Rb2NaAgTiS4 (C222)

Rb2NaAgTiS4 was built from Rb2Ag2TiSe4 (C222; itself a constructed crystal) by replacing 50% of the Ag by Na in an ordered pattern, then replacing Se by S.

How was it computed?
r2SCAN: meta-GGA DFT (our DFT code), gave the structure
HSE06: hybrid DFT (VASP), at the r2SCAN geometry
PBEsol: plane-wave DFT (our DFT code), relaxed for itself

Computing times, on virtual CPUs of a shared AMD EPYC server
Method | k-points | One run
r2SCAN (our DFT code) | 4×4×4 | 76 s on 1 CPU
PBEsol (our DFT code) | 4×4×4 | 31 s on 1 CPU
LAK (VASP) | 4×4×4 | not given
HLE17 (VASP) | 4×4×4 | not given
DD-r2SCANH (VASP) | 2×2×2 | not given
HSE06 (VASP) | 2×2×2 | not given
One run is the wall time to compute the 9-atom cell from scratch, at fixed geometry with those k-points, plus any analysis of its bands, orbitals and charges, which differs between methods. One run of DD-r2SCANH (VASP) leaves out the run for its permittivity.

The formation energy's elemental references include the S8 molecule.

Where are the atoms?
The crystal is orthorhombic (C222). Its primitive cell in extended XYZ format, in Å:
9
Lattice="3.2965 -6.6217 0 3.2965 6.6217 0 0 0 5.8905" pbc="T T T"
Ti 3.296 0 0
S 4.614 -1.382 4.634
S 1.979 1.382 4.634
S 4.614 1.382 1.257
S 1.979 -1.382 1.257
Rb 1.648 3.311 1.639
Rb 1.648 -3.311 4.251
Na 0 0 0
Ag 3.296 0 2.945

What does the calculation predict?
Property | Method and value
Band gap (eV) | r2SCAN gives 2.08, HSE06 gives 2.85, PBEsol gives 1.74
Formation energy (eV/atom) | r2SCAN gives −1.349, PBEsol gives −1.158
Volume per atom (Å³) | r2SCAN gives 28.57, PBEsol gives 27.57
Bulk modulus (GPa) | PBEsol gives 21
Harmonic-mean electron mass (m_e) | r2SCAN gives 1.476, PBEsol gives 1.294
Harmonic-mean hole mass (m_e) | r2SCAN gives 1.17, PBEsol gives 1.09

In r2SCAN the gap is direct; the valence edge is mainly S p; the conduction edge is mainly Ti d. HLE17 in the program VASP disagrees on the harmonic-mean electron mass, giving 2.375 m_e. The hybrid DD-r2SCANH in the program VASP disagrees on the band gap, giving 3.87 eV.

What is known of its stability?
At 0 K, r2SCAN finds a vibration that is very soft or unstable.